Relaxed structures: Mg0.25Zn0.75O/ZnO on Mg0.25Zn0.75O(0001)

Each layer is strained to the substrate's lattice, and an alloy is one quasirandom cell.

A superlattice of the two layers (Mg7O48Zn41), relaxed in r2SCAN:
96
Lattice="6.46 0 0 -3.23 5.5945 0 0 0 31.2018" pbc="T T T"
O -0.003 1.878 0.659
O 3.226 1.864 0.673
O -1.608 4.657 0.66
O 1.599 4.656 0.671
Zn 1.598 0.925 1.286
Zn 4.855 0.931 1.287
Mg -0.009 3.728 1.277
Zn 3.23 3.742 1.284
O 0.018 3.737 3.237
O 1.622 0.936 3.265
O 4.836 0.925 3.266
O 3.219 3.723 3.265
Zn -0.009 1.87 3.879
Mg 3.236 1.867 3.859
Zn -1.615 4.649 3.871
Mg 1.623 4.665 3.871
O 3.231 1.863 5.823
O 1.618 4.659 5.832
O 0 1.863 5.864
O -1.613 4.654 5.854
Zn 1.628 0.928 6.475
Zn 4.833 0.924 6.481
Zn 0.009 3.737 6.488
Zn 3.226 3.72 6.482
O 1.607 0.936 8.451
O 4.851 0.933 8.455
O 0.002 3.714 8.467
O 3.228 3.724 8.457
Mg 0 1.854 9.061
Zn 3.229 1.85 9.083
Zn -1.611 4.667 9.072
Zn 1.612 4.666 9.083
O -0.004 1.883 11.02
O -1.607 4.66 11.05
O 3.226 1.865 11.062
O 1.598 4.659 11.063
Zn 1.59 0.932 11.672
Zn 4.863 0.938 11.675
Mg -0.009 3.725 11.667
Zn 3.231 3.745 11.672
O 1.619 0.942 13.648
O 0.015 3.742 13.624
O 4.833 0.929 13.651
O 3.215 3.725 13.651
Mg 3.233 1.87 14.245
Zn -0.012 1.874 14.261
Zn -1.619 4.655 14.251
Mg 1.62 4.669 14.256
O -0.001 1.868 16.24
O 3.231 1.867 16.21
O -1.615 4.663 16.233
O 1.617 4.665 16.218
Zn 1.622 0.937 16.86
Zn 4.838 0.932 16.865
Zn 0.006 3.737 16.866
Zn 3.226 3.727 16.863
O 1.617 0.934 18.838
O 4.846 0.935 18.842
O 0.003 3.733 18.842
O 3.231 3.731 18.84
Zn 0.002 1.866 19.468
Zn 3.231 1.867 19.47
Zn -1.614 4.664 19.469
Zn 1.618 4.664 19.47
O 0.002 1.866 21.446
O 3.232 1.866 21.448
O -1.613 4.663 21.446
O 1.617 4.663 21.448
Zn 1.617 0.933 22.076
Zn 4.847 0.934 22.076
Zn 0.002 3.731 22.075
Zn 3.232 3.731 22.076
O 1.616 0.933 24.054
O 4.847 0.933 24.053
O 0.002 3.73 24.053
O 3.232 3.73 24.053
Zn 0.001 1.866 24.681
Zn 3.232 1.865 24.679
Zn -1.613 4.662 24.681
Zn 1.616 4.662 24.68
O 0 1.866 26.658
O 3.231 1.865 26.656
O -1.614 4.661 26.658
O 1.615 4.662 26.658
Zn 1.616 0.933 27.282
Zn 4.845 0.933 27.283
Zn 0.001 3.73 27.287
Zn 3.23 3.729 27.284
O 1.616 0.933 29.258
O 4.841 0.932 29.26
O 0 3.731 29.267
O 3.227 3.728 29.262
Zn -0.001 1.859 29.887
Zn 3.228 1.864 29.893
Zn -1.621 4.665 29.886
Zn 1.618 4.665 29.892
